Relaxed surfaces of FeSn3 (Cmce)

Miller indices refer to the conventional cell with roughly a = 16.9 Å, b = 6.4 Å, c = 6.4 Å. A slab's termination, or an adsorbate's site, needn't be the most stable one. Unless it was free, the lattice is the bulk crystal's, which may come from another functional.

A (100) slab with H added as an adsorbate (4 Fe, 1 H and 12 Sn atoms, net moment 9.3 μB), relaxed in r2SCAN with the first 10 atoms held:
17
Lattice="6.4338 0 0 0 6.4367 0 0 0 20.0919" pbc="T T F"
Sn 1.6 1.601 5.861
Sn 4.817 1.618 5.861
Sn 1.617 4.819 5.861
Sn 4.834 4.836 5.861
Fe 3.217 0 7.572
Fe 0 3.218 7.572
Sn 1.016 1.017 8.796
Sn 4.233 2.201 8.796
Sn 2.201 4.235 8.796
Sn 5.418 5.42 8.796
Fe 3.197 0.009 10.05
Fe 0.009 3.198 10.051
Sn 4.881 1.599 11.693
Sn 1.871 1.876 11.717
Sn 1.595 4.889 11.693
Sn 4.849 4.853 11.721
H 1.362 1.369 13.302

A (100) slab with N added as an adsorbate (4 Fe, 1 N and 12 Sn atoms, net moment 9.1 μB), relaxed in r2SCAN with the first 10 atoms held:
17
Lattice="6.4338 0 0 0 6.4367 0 0 0 20.0919" pbc="T T F"
Sn 1.6 1.601 5.861
Sn 4.817 1.618 5.861
Sn 1.617 4.819 5.861
Sn 4.834 4.836 5.861
Fe 3.217 0 7.572
Fe 0 3.218 7.572
Sn 1.016 1.017 8.796
Sn 4.233 2.201 8.796
Sn 2.201 4.235 8.796
Sn 5.418 5.42 8.796
Fe 3.297 0.026 10.028
Fe 0.016 3.288 10.004
N 1.693 0.435 10.826
Sn 4.736 1.839 11.758
Sn 4.684 4.905 11.772
Sn 1.371 4.97 11.856
Sn 1.309 1.944 12.269

A (100) slab with N added as an adsorbate (4 Fe, 1 N and 12 Sn atoms, net moment 9 μB), relaxed in r2SCAN with the first 10 atoms held:
17
Lattice="6.4338 0 0 0 6.4367 0 0 0 20.0919" pbc="T T F"
Sn 1.6 1.601 5.861
Sn 4.817 1.618 5.861
Sn 1.617 4.819 5.861
Sn 4.834 4.836 5.861
Fe 3.217 0 7.572
Fe 0 3.218 7.572
Sn 1.016 1.017 8.796
Sn 4.233 2.201 8.796
Sn 2.201 4.235 8.796
Sn 5.418 5.42 8.796
Fe 3.211 0.048 10.057
Fe 0.047 3.214 10.056
Sn 2.026 2.028 11.552
Sn 4.58 4.584 11.605
Sn 5.206 1.35 11.653
Sn 1.346 5.206 11.651
N 5.978 5.981 12.398

A (100) slab with N added as an adsorbate (4 Fe, 1 N and 12 Sn atoms, net moment 8.9 μB), relaxed in r2SCAN with the first 10 atoms held:
17
Lattice="6.4338 0 0 0 6.4367 0 0 0 20.0919" pbc="T T F"
Sn 1.6 1.601 5.861
Sn 4.817 1.618 5.861
Sn 1.617 4.819 5.861
Sn 4.834 4.836 5.861
Fe 3.217 0 7.572
Fe 0 3.218 7.572
Sn 1.016 1.017 8.796
Sn 4.233 2.201 8.796
Sn 2.201 4.235 8.796
Sn 5.418 5.42 8.796
Fe 3.218 0 10.055
Fe 6.431 3.219 10.055
Sn 1.546 1.557 11.694
Sn 4.875 1.557 11.739
Sn 1.549 4.888 11.736
Sn 4.877 4.889 11.694
N 6.429 0.004 12.233

A (100) slab (4 Fe and 12 Sn atoms, net moment 8.8 μB), relaxed in r2SCAN with the first 10 atoms held:
16
Lattice="6.4338 0 0 0 6.4367 0 0 0 20.0919" pbc="T T F"
Sn 1.6 1.601 5.861
Sn 4.817 1.618 5.861
Sn 1.617 4.819 5.861
Sn 4.834 4.836 5.861
Fe 3.217 0 7.572
Fe 0 3.218 7.572
Sn 1.016 1.017 8.796
Sn 4.233 2.201 8.796
Sn 2.201 4.235 8.796
Sn 5.418 5.42 8.796
Fe 3.217 0 10.014
Fe 0 3.218 10.014
Sn 1.603 1.604 11.719
Sn 4.82 1.612 11.724
Sn 1.612 4.823 11.724
Sn 4.828 4.83 11.725

A (100) slab (8 Fe and 24 Sn atoms, net moment 18.8 μB), relaxed in r2SCAN:
32
Lattice="6.4338 0 0 0 6.4367 0 0 0 28.9168" pbc="T T F"
Sn 1.641 1.648 7.144
Sn 4.858 1.57 7.144
Sn 4.793 4.788 7.144
Sn 1.576 4.867 7.144
Fe 3.217 0 8.86
Fe 0 3.218 8.86
Sn 1.011 1.01 10.019
Sn 4.227 2.209 10.019
Sn 2.206 4.228 10.019
Sn 5.423 5.427 10.019
Fe 3.217 0 11.357
Fe 0 3.218 11.357
Sn 4.866 1.554 12.969
Sn 1.649 1.665 12.969
Sn 4.785 4.772 12.969
Sn 1.568 4.883 12.969
Sn 1.649 1.554 15.948
Sn 4.866 1.665 15.948
Sn 1.568 4.772 15.948
Sn 4.785 4.883 15.948
Fe 0 0 17.56
Fe 3.217 3.218 17.56
Sn 4.227 1.01 18.898
Sn 1.011 2.209 18.898
Sn 5.423 4.228 18.898
Sn 2.206 5.427 18.898
Fe 0 0 20.057
Fe 3.217 3.218 20.057
Sn 1.641 1.57 21.773
Sn 4.858 1.648 21.773
Sn 1.576 4.788 21.773
Sn 4.793 4.867 21.773

A (111) slab (12 Fe and 36 Sn atoms, net moment 28.5 μB), relaxed in r2SCAN with the first 16 atoms held:
48
Lattice="9.1008 0 0 2.2742 9.1135 0 0 0 26.7836" pbc="T T F"
Sn 3.125 6.273 11.547
Sn 5.984 6.274 11.546
Sn 6.949 9.085 12.282
Sn 11.26 9.09 12.262
Sn 4.545 2.921 12.909
Sn 9.105 5.917 12.931
Sn 9.116 2.862 13.14
Fe 2.28 4.473 13.432
Fe 6.831 4.473 13.432
Fe 2.28 6.938 14.068
Fe 6.831 6.938 14.068
Sn 4.545 8.549 14.36
Sn 4.556 5.494 14.569
Sn 9.116 8.49 14.591
Sn 2.401 2.321 15.237
Sn 6.712 2.326 15.218
Sn 7.359 7.234 7.009
Sn 10.9 7.263 6.993
Sn 4.451 1.006 7.83
Sn 9.16 0.997 7.888
Sn 4.565 6.863 8.131
Sn 9.101 4.274 8.347
Sn 4.577 3.941 8.919
Fe 2.267 5.645 9.063
Fe 6.851 5.646 9.081
Fe 2.306 8.046 9.682
Fe 6.819 8.063 9.687
Sn 6.812 0.639 9.793
Sn 2.286 0.486 10.014
Sn 9.112 6.692 10.124
Sn 2.132 3.421 10.755
Sn 6.996 3.458 10.812
Sn 1.412 5.144 15.928
Sn 7.681 5.163 15.937
Sn 2.417 7.992 16.684
Sn 6.705 8.028 16.688
Sn 9.077 1.78 17.353
Sn 4.552 4.73 17.483
Sn 4.583 1.726 17.827
Fe 2.219 3.343 17.804
Fe 6.884 3.366 17.819
Fe 2.249 5.796 18.399
Fe 6.85 5.833 18.412
Sn 9.119 7.459 18.677
Sn 4.528 7.383 18.901
Sn 9.104 4.442 19.202
Sn 2.047 1.34 19.598
Sn 7.067 1.335 19.648

A (110) slab (8 Fe and 24 Sn atoms, net moment 19.2 μB), relaxed in r2SCAN:
32
Lattice="6.4367 0 0 0 9.393 0 0 0 25.2463" pbc="T T F"
Sn 4.544 7.393 6.88
Sn 4.661 0.908 7.808
Sn 1.644 0.964 7.92
Fe 0.037 5.997 7.902
Sn 4.695 3.971 8.357
Sn 1.646 3.889 8.613
Fe 6.427 8.368 8.638
Sn 2.351 6.953 8.838
Sn 5.329 6.431 10.192
Fe 3.183 4.921 10.692
Sn 4.767 9.385 10.681
Sn 1.484 9.286 10.797
Sn 4.935 2.874 11.431
Sn 1.647 2.803 11.553
Fe 3.178 7.29 11.596
Sn 0.985 5.78 12.05
Sn 4.203 5.294 13.197
Fe 6.396 3.784 13.65
Sn 4.865 8.271 13.693
Sn 1.717 8.2 13.815
Sn 4.702 1.788 14.45
Sn 1.548 1.689 14.566
Fe 6.402 6.153 14.554
Sn 2.11 4.643 15.054
Sn 5.57 4.121 16.408
Fe 3.209 2.706 16.608
Sn 4.864 7.185 16.633
Sn 1.477 7.103 16.889
Sn 4.862 0.717 17.326
Fe 3.255 5.077 17.344
Sn 1.443 0.773 17.438
Sn 1.325 3.681 18.367

A (111) slab (12 Fe and 36 Sn atoms, net moment 28.2 μB), relaxed in r2SCAN:
48
Lattice="9.1008 0 0 2.2742 9.1135 0 0 0 27.4997" pbc="T T F"
Sn 2.219 7.315 6.915
Sn 4.409 1.023 7.847
Sn 9.222 1.012 7.942
Sn 4.798 6.928 8.127
Sn 9.165 4.19 8.445
Sn 4.576 3.968 8.886
Fe 2.323 5.683 9.049
Fe 6.84 5.539 9.142
Sn 6.797 0.635 9.741
Fe 2.324 8.052 9.711
Fe 6.774 8.08 9.689
Sn 9.096 6.727 10.019
Sn 2.299 0.509 10.077
Sn 2.112 3.433 10.764
Sn 6.999 3.419 10.852
Sn 3.154 6.26 11.568
Sn 5.976 6.258 11.577
Sn 6.935 9.095 12.271
Sn 11.264 9.089 12.267
Sn 9.105 5.955 12.837
Sn 4.556 2.947 12.909
Sn 9.122 2.873 13.184
Fe 2.283 4.488 13.399
Fe 6.849 4.471 13.444
Fe 2.278 6.924 14.101
Fe 6.812 6.94 14.056
Sn 4.539 8.538 14.316
Sn 9.106 8.464 14.591
Sn 4.556 5.456 14.662
Sn 2.397 2.322 15.232
Sn 6.726 2.316 15.228
Sn 1.407 5.151 15.932
Sn 7.686 5.154 15.923
Sn 6.662 7.992 16.647
Sn 2.449 7.978 16.735
Sn 9.088 1.788 17.422
Sn 4.565 4.684 17.481
Sn 4.59 1.663 17.759
Fe 6.887 3.331 17.811
Fe 2.236 3.359 17.788
Fe 6.821 5.872 18.358
Fe 2.237 5.728 18.451
Sn 9.085 7.443 18.614
Sn 4.497 7.221 19.054
Sn 8.864 4.483 19.373
Sn 2.165 1.286 19.557
Sn 6.978 1.275 19.653
Sn 2.342 4.096 20.584

A (311) slab (12 Fe and 36 Sn atoms, net moment 28.9 μB), relaxed in r2SCAN with the first 18 atoms held:
48
Lattice="9.1008 0 0 -2.2782 11.1566 0 0 0 25.2237" pbc="T T F"
Sn -0.843 9.786 10.812
Sn 5.399 9.785 10.812
Sn 0.015 2.246 10.885
Sn 2.289 6.022 10.929
Fe 0.004 7.387 11.833
Fe 4.554 7.387 11.833
Sn 2.278 8.911 11.943
Sn 2.401 0.921 12.598
Sn 6.712 0.934 12.582
Sn -0.115 4.709 12.626
Sn 4.675 4.697 12.642
Sn 6.83 7.876 13.281
Fe 0.004 9.4 13.39
Fe 4.554 9.4 13.39
Sn 2.271 3.384 14.339
Sn 6.819 10.765 14.295
Sn 0.851 7.001 14.412
Sn 3.71 7.002 14.411
Sn 2.811 1.41 7.048
Sn 6.366 1.441 7.045
Sn 2.284 9.53 7.013
Sn 6.832 8.851 7.423
Sn 0.023 0.626 8.048
Fe 0.017 10.298 8.31
Fe 4.551 10.307 8.309
Sn 2.095 3.618 8.985
Sn 6.977 3.621 9.032
Sn 0.154 7.6 8.989
Sn 4.412 7.589 8.976
Sn 2.282 10.734 9.695
Fe 2.269 1.052 9.856
Fe 6.848 1.055 9.859
Sn 4.537 2.516 10.589
Sn 6.822 6.247 10.639
Sn 2.265 10.657 14.518
Sn 6.826 3.049 14.732
Fe 0.036 4.543 15.361
Fe 4.517 4.554 15.372
Sn 6.831 5.966 15.577
Sn -0.114 9.216 16.245
Sn 4.666 9.223 16.243
Sn 0.248 1.994 16.259
Sn 4.294 2.028 16.288
Fe 0.035 6.47 16.908
Fe 4.523 6.484 16.914
Sn 2.278 4.918 17.073
Sn 2.274 7.869 17.769
Sn 6.833 7.612 17.988

A (512) slab (20 Fe and 60 Sn atoms, net moment 48.1 μB), relaxed in r2SCAN:
80
Lattice="11.3868 0 0 0.0032 14.3877 0 0 0 25.5796" pbc="T T F"
Sn 11.024 12.26 7.233
Sn 6.63 3.652 7.486
Sn 2.551 8.835 7.632
Fe 1.408 14.339 7.669
Sn 10.61 7.775 7.941
Sn 2.371 2.346 7.991
Sn 2.494 11.89 8.013
Sn 10.23 0.861 8.137
Fe 4.22 4.251 8.461
Sn 5.789 13.535 8.519
Sn 1.929 5.722 8.582
Fe 0.499 10.076 8.716
Sn 5.809 6.332 8.767
Sn 9.189 10.668 9.229
Fe 3.286 14.306 9.228
Sn 9.082 3.655 9.308
Sn 5.055 1.959 9.546
Sn 4.939 9.118 9.598
Fe 10.922 5.741 9.76
Sn 0.598 3.272 10.206
Fe 2.438 10.064 10.21
Sn 8.325 13.617 10.193
Sn 0.741 14.277 10.232
Sn 8.371 6.663 10.263
Sn 0.457 8.173 10.581
Sn 4.084 12.194 10.768
Fe 9.945 1.466 10.876
Sn 0.18 11.582 10.873
Sn 4.066 4.998 10.985
Fe 1.45 5.76 11.358
Sn 7.332 2.124 11.493
Sn 7.337 9.349 11.506
Sn 3.22 7.89 11.814
Sn 3.167 0.707 11.86
Fe 9.042 11.519 11.988
Sn 10.318 5.652 12.428
Fe 0.512 1.46 12.46
Sn 6.607 5.018 12.57
Sn 6.439 12.315 12.593
Sn 10.158 9.071 12.749
Sn 9.93 13.941 12.831
Sn 2.091 3.606 13.009
Sn 2.262 10.697 12.987
Fe 8.185 7.164 13.12
Sn 9.767 2.972 13.151
Fe 11.045 11.493 13.592
Sn 5.531 7.918 13.72
Sn 5.477 0.734 13.766
Sn 1.366 6.5 14.087
Sn 1.364 13.663 14.073
Fe 7.247 2.864 14.221
Sn 4.632 3.626 14.595
Fe 10.14 7.158 14.704
Sn 8.521 11.429 14.706
Sn 4.617 10.817 14.811
Sn 8.24 0.452 14.998
Sn 0.327 1.961 15.317
Sn 7.96 8.735 15.348
Sn 8.1 5.352 15.373
Sn 0.375 9.395 15.387
Fe 6.263 12.948 15.369
Fe 9.162 2.883 15.82
Sn 3.642 6.665 16.033
Sn 3.762 13.894 15.981
Sn 11.003 4.969 16.272
Fe 5.415 8.706 16.351
Sn 10.899 12.344 16.351
Sn 2.889 2.292 16.813
Fe 8.202 12.936 16.863
Sn 6.769 2.902 16.998
Fe 4.477 4.373 17.119
Sn 2.911 9.477 17.06
Sn 9.854 7.763 17.442
Sn 9.474 0.849 17.639
Sn 6.326 6.278 17.588
Sn 6.207 11.122 17.567
Fe 7.293 8.673 17.91
Sn 6.15 14.177 17.948
Sn 2.068 4.972 18.094
Sn 9.063 10.752 18.347

A (310) slab (12 Fe and 36 Sn atoms, net moment 28.8 μB), relaxed in r2SCAN:
48
Lattice="6.4367 0 0 0 13.0773 0 0 0 25.9411" pbc="T T F"
Sn 1.327 5.053 7.12
Sn 4.725 0.716 7.483
Sn 1.566 0.494 7.558
Sn 4.434 4.53 7.61
Sn 1.449 8.943 7.624
Sn 4.876 8.909 7.66
Fe 6.436 2.91 7.824
Fe 3.138 6.935 7.793
Sn 2.343 2.896 9.149
Sn 4.919 11.263 9.488
Fe 6.428 4.487 9.669
Sn 1.641 11.13 9.658
Sn 4.843 6.714 9.828
Fe 3.216 0.344 9.854
Sn 1.501 6.755 9.85
Sn 5.451 1.976 10.096
Sn 1.011 0.466 11.459
Fe 3.226 2.076 11.66
Sn 1.558 4.266 11.902
Sn 4.773 4.374 11.925
Sn 4.697 8.88 11.879
Sn 1.562 8.801 11.995
Fe 6.435 11.058 12.009
Sn 4.236 12.586 12.227
Sn 2.201 11.235 13.714
Sn 4.875 1.943 13.946
Fe 0.002 12.763 13.932
Sn 1.664 6.37 14.016
Sn 4.878 6.478 14.039
Sn 1.739 1.864 14.062
Fe 3.211 8.668 14.281
Sn 5.425 10.278 14.482
Sn 0.986 8.768 15.845
Sn 1.594 4.03 16.113
Sn 4.936 3.989 16.091
Fe 3.221 10.4 16.087
Fe 0.009 6.257 16.272
Sn 4.796 12.691 16.283
Sn 1.518 12.558 16.453
Sn 4.093 7.848 16.792
Fe 3.299 3.809 18.148
Fe 0.001 7.834 18.117
Sn 1.56 1.835 18.281
Sn 4.987 1.801 18.317
Sn 2.003 6.214 18.331
Sn 4.871 10.25 18.383
Sn 1.712 10.028 18.458
Sn 5.109 5.691 18.821

A (511) slab (16 Fe and 48 Sn atoms, net moment 38.9 μB), relaxed in r2SCAN with the first 30 atoms held:
64
Lattice="9.1008 0 0 2.2702 14.3977 0 0 0 27.3861" pbc="T T F"
Fe 4.554 2.848 11.293
Fe 9.105 2.848 11.293
Sn 4.675 0.041 11.403
Sn 8.986 0.057 11.391
Sn 2.267 9.099 11.732
Sn 2.278 4.296 11.78
Sn 6.838 8.91 11.879
Sn 4.541 12.743 12.718
Sn 6.83 2.959 12.817
Sn 9.112 12.554 12.865
Sn 4.434 7.214 13.194
Sn 9.223 7.199 13.206
Fe 4.554 4.408 13.304
Fe 9.105 4.408 13.304
Sn 0.851 1.83 13.693
Sn 3.71 1.83 13.693
Fe 2.276 13.65 14.082
Fe 6.827 13.65 14.082
Sn 2.397 10.843 14.192
Sn 6.708 10.859 14.18
Sn 6.819 5.503 14.521
Sn 6.831 0.701 14.569
Sn 2.289 5.314 14.668
Sn 9.094 9.148 15.507
Sn 4.552 13.762 15.606
Sn 4.564 8.959 15.654
Sn 4.675 3.603 15.995
Sn 8.986 3.619 15.983
Fe 4.556 0.812 16.093
Fe 9.107 0.812 16.093
Sn 2.274 6.093 7.14
Sn 6.83 5.384 7.375
Sn 4.053 9.102 7.985
Sn 9.624 9.083 7.97
Sn 4.403 3.756 8.53
Sn 9.259 3.763 8.549
Fe 4.543 6.562 8.582
Fe 9.113 6.559 8.591
Sn 6.833 8.049 8.733
Sn 6.824 2.076 9.904
Sn 2.287 1.807 10.037
Sn 2.28 6.589 10.025
Sn 8.969 10.688 10.446
Sn 4.666 10.679 10.491
Fe 4.57 7.993 10.572
Fe 9.091 7.995 10.578
Sn 5.41 5.393 10.852
Sn 8.247 5.4 10.864
Sn 7.68 12.66 16.528
Sn 10.52 12.657 16.515
Fe 2.236 10.037 16.814
Fe 6.862 10.043 16.795
Sn 2.154 7.361 16.919
Sn 6.959 7.362 16.966
Sn 2.278 1.857 17.335
Sn 4.549 11.39 17.404
Sn 6.836 1.627 17.454
Sn 9.095 9.948 18.541
Fe 2.242 11.489 18.799
Fe 6.854 11.481 18.799
Sn 2.433 14.295 18.858
Sn 6.67 14.302 18.868
Sn 9.096 12.618 19.961
Sn 4.551 12.295 20.166
